Relaxed structures from a DFT study of BHN(CH3)2 adsorbed on W(110)

They can include metastable forms and reference structures, such as a clean host or a free molecule. Learned potentials proposed many of the starting structures, and made any amorphous part.

A slab (BC2H7NW64), relaxed in rev-vdW-DF2 with the first 32 atoms held:
75
Lattice="10.9878 0 0 -3.6626 10.3594 0 0 0 25" pbc="T T F"
W 0 0 6
W 2.747 0 6
W 5.494 0 6
W 8.241 0 6
W -0.916 2.59 6
W 1.831 2.59 6
W 4.578 2.59 6
W 7.325 2.59 6
W -1.831 5.18 6
W 0.916 5.18 6
W 3.663 5.18 6
W 6.41 5.18 6
W -2.747 7.769 6
W 0 7.769 6
W 2.747 7.769 6
W 5.494 7.769 6
W 0.916 1.295 8.243
W 3.663 1.295 8.243
W 6.41 1.295 8.243
W 9.156 1.295 8.243
W 0 3.885 8.243
W 2.747 3.885 8.243
W 5.494 3.885 8.243
W 8.241 3.885 8.243
W -0.916 6.475 8.243
W 1.831 6.475 8.243
W 4.578 6.475 8.243
W 7.325 6.475 8.243
W -1.831 9.064 8.243
W 0.916 9.064 8.243
W 3.663 9.064 8.243
W 6.41 9.064 8.243
W 0 0 10.495
W 5.494 0 10.483
W 8.239 0.004 10.492
W 1.823 2.578 10.472
W 4.569 2.593 10.494
W 7.321 2.593 10.486
W 10.066 2.591 10.492
W -1.832 5.18 10.483
W 0.919 5.172 10.493
W 3.661 5.183 10.487
W 6.4 5.187 10.496
W -2.743 7.769 10.491
W 0.007 7.766 10.487
W 2.76 7.764 10.496
W 5.502 7.778 10.48
W -0.911 10.356 10.491
W -0.018 3.883 12.646
W 7.345 6.483 12.648
W 3.66 9.081 12.642
W 0.913 1.289 12.652
W 3.665 1.282 12.652
W 6.399 1.303 12.656
W 9.154 1.298 12.66
W 2.746 3.879 12.723
W 5.509 3.875 12.65
W 8.227 3.89 12.655
W -0.903 6.47 12.658
W 1.822 6.473 12.674
W 0.923 9.05 12.656
W -1.824 9.062 12.661
W 6.42 9.074 12.655
W 4.611 6.499 12.751
B 3.402 5.28 14.232
H 2.993 4.113 14.636
N 4.273 6.145 15.055
H 5.752 4.637 15.298
H 2.847 7.697 15.299
C 5.345 5.502 15.842
C 3.687 7.25 15.846
H 6.163 6.219 16.013
H 4.453 8.021 16.023
H 4.946 5.162 16.814
H 3.325 6.866 16.816

A slab (BC2H7NW64), relaxed in rev-vdW-DF2 with the first 32 atoms held:
75
Lattice="10.9878 0 0 -3.6626 10.3594 0 0 0 25" pbc="T T F"
W 0 0 6
W 2.747 0 6
W 5.494 0 6
W 8.241 0 6
W -0.916 2.59 6
W 1.831 2.59 6
W 4.578 2.59 6
W 7.325 2.59 6
W -1.831 5.18 6
W 0.916 5.18 6
W 3.663 5.18 6
W 6.41 5.18 6
W -2.747 7.769 6
W 0 7.769 6
W 2.747 7.769 6
W 5.494 7.769 6
W 0.916 1.295 8.243
W 3.663 1.295 8.243
W 6.41 1.295 8.243
W 9.156 1.295 8.243
W 0 3.885 8.243
W 2.747 3.885 8.243
W 5.494 3.885 8.243
W 8.241 3.885 8.243
W -0.916 6.475 8.243
W 1.831 6.475 8.243
W 4.578 6.475 8.243
W 7.325 6.475 8.243
W -1.831 9.064 8.243
W 0.916 9.064 8.243
W 3.663 9.064 8.243
W 6.41 9.064 8.243
W 2.742 0.006 10.494
W 5.489 0.001 10.491
W 10.984 0.004 10.492
W 1.827 2.593 10.498
W 4.576 2.594 10.485
W 7.332 2.585 10.492
W 10.065 2.601 10.49
W -1.825 5.181 10.5
W 0.932 5.192 10.463
W 3.667 5.179 10.487
W 6.422 5.173 10.498
W -0.002 7.771 10.492
W 2.751 7.772 10.494
W 5.498 7.764 10.487
W 8.238 7.773 10.486
W 4.573 10.339 10.459
W 6.397 1.294 12.638
W -0.919 6.481 12.649
W 1.824 6.458 12.649
W 3.664 9.062 12.64
W 0.951 1.299 12.685
W 3.662 1.3 12.663
W 9.155 1.282 12.666
W 0.038 3.899 12.671
W 2.762 3.883 12.668
W 5.493 3.886 12.661
W 4.576 6.473 12.659
W 7.315 6.501 12.662
W -1.835 9.08 12.661
W 0.916 9.061 12.662
W 6.42 9.053 12.655
W 8.202 3.934 12.76
B 9.647 2.845 14.204
H 9.507 1.572 14.511
N 8.737 3.675 15.049
H -0.927 5.322 15.209
H 7.355 2.099 15.373
C 9.25 4.85 15.782
C 7.731 2.991 15.89
H 8.441 5.579 15.941
H 6.888 3.67 16.085
H -1.336 4.527 16.759
H 8.187 2.693 16.851

A slab (BC2H7NW64), relaxed in rev-vdW-DF2 with the first 32 atoms held:
75
Lattice="10.9878 0 0 -3.6626 10.3594 0 0 0 25" pbc="T T F"
W 0 0 6
W 2.747 0 6
W 5.494 0 6
W 8.241 0 6
W -0.916 2.59 6
W 1.831 2.59 6
W 4.578 2.59 6
W 7.325 2.59 6
W -1.831 5.18 6
W 0.916 5.18 6
W 3.663 5.18 6
W 6.41 5.18 6
W -2.747 7.769 6
W 0 7.769 6
W 2.747 7.769 6
W 5.494 7.769 6
W 0.916 1.295 8.243
W 3.663 1.295 8.243
W 6.41 1.295 8.243
W 9.156 1.295 8.243
W 0 3.885 8.243
W 2.747 3.885 8.243
W 5.494 3.885 8.243
W 8.241 3.885 8.243
W -0.916 6.475 8.243
W 1.831 6.475 8.243
W 4.578 6.475 8.243
W 7.325 6.475 8.243
W -1.831 9.064 8.243
W 0.916 9.064 8.243
W 3.663 9.064 8.243
W 6.41 9.064 8.243
W 2.75 0.005 10.495
W 8.245 -0.001 10.485
W 10.985 0 10.487
W 1.826 2.592 10.487
W 4.566 2.582 10.473
W 7.313 2.597 10.494
W 10.068 2.595 10.49
W -1.826 5.194 10.489
W 0.919 5.179 10.483
W 3.675 5.171 10.493
W 6.419 5.173 10.493
W -2.743 7.792 10.467
W 0 7.768 10.493
W 2.75 7.769 10.487
W 5.502 7.766 10.495
W 1.832 10.358 10.49
W 3.658 1.295 12.646
W 6.408 1.28 12.637
W -1.843 9.052 12.649
W 0.912 1.289 12.659
W 9.162 1.288 12.664
W 0.026 3.882 12.666
W 2.725 3.882 12.652
W 5.475 3.889 12.726
W 8.308 3.851 12.714
W -0.899 6.471 12.654
W 1.835 6.475 12.654
W 4.558 6.506 12.656
W 7.329 6.495 12.689
W 0.911 9.066 12.663
W 3.663 9.068 12.656
W 6.407 9.068 12.668
B 6.988 4.842 14.226
H 8.034 4.103 14.563
N 5.797 4.366 14.989
H 4.876 6.287 15.049
H 6.625 2.458 15.412
C 4.917 5.349 15.64
H 3.901 4.946 15.753
C 5.941 3.184 15.871
H 4.959 2.712 16.018
H 5.327 5.623 16.629
H 6.348 3.496 16.849

A slab (BC2H7NW64), relaxed in rev-vdW-DF2 with the first 32 atoms held:
75
Lattice="10.9878 0 0 -3.6626 10.3594 0 0 0 25" pbc="T T F"
W 0 0 6
W 2.747 0 6
W 5.494 0 6
W 8.241 0 6
W -0.916 2.59 6
W 1.831 2.59 6
W 4.578 2.59 6
W 7.325 2.59 6
W -1.831 5.18 6
W 0.916 5.18 6
W 3.663 5.18 6
W 6.41 5.18 6
W -2.747 7.769 6
W 0 7.769 6
W 2.747 7.769 6
W 5.494 7.769 6
W 0.916 1.295 8.243
W 3.663 1.295 8.243
W 6.41 1.295 8.243
W 9.156 1.295 8.243
W 0 3.885 8.243
W 2.747 3.885 8.243
W 5.494 3.885 8.243
W 8.241 3.885 8.243
W -0.916 6.475 8.243
W 1.831 6.475 8.243
W 4.578 6.475 8.243
W 7.325 6.475 8.243
W -1.831 9.064 8.243
W 0.916 9.064 8.243
W 3.663 9.064 8.243
W 6.41 9.064 8.243
W 8.234 0.005 10.495
W -0.911 2.588 10.491
W 1.834 2.586 10.491
W 4.584 2.586 10.494
W 7.333 2.605 10.461
W 0.916 5.178 10.49
W 3.663 5.177 10.486
W 6.406 5.184 10.489
W 9.156 5.178 10.492
W -0.01 7.763 10.476
W 2.745 7.767 10.495
W 5.488 7.771 10.491
W 8.238 7.77 10.49
W -0.914 10.356 10.497
W 1.829 10.353 10.485
W 7.324 10.357 10.488
W 9.165 1.287 12.648
W 8.238 3.882 12.638
W 0.913 1.294 12.662
W 3.63 1.291 12.674
W 6.402 1.288 12.696
W 0 3.888 12.658
W 2.749 3.876 12.659
W 5.484 3.885 12.653
W -0.907 6.495 12.653
W 1.843 6.47 12.657
W 4.579 6.467 12.661
W 7.325 6.477 12.656
W 3.659 9.037 12.69
W -1.832 9.068 12.665
W 0.899 9.055 12.686
W 6.396 9.063 12.658
B 2.259 10.156 14.355
H 6.104 1.114 14.495
H 1.601 7.764 15.332
N 2.399 9.677 15.689
C 1.934 8.387 16.174
H 7.004 1.085 16.351
H 2.741 7.863 16.714
C 6.583 0.159 16.761
H 1.081 8.519 16.864
H 3.713 9.981 17.308
H 5.785 0.415 17.481
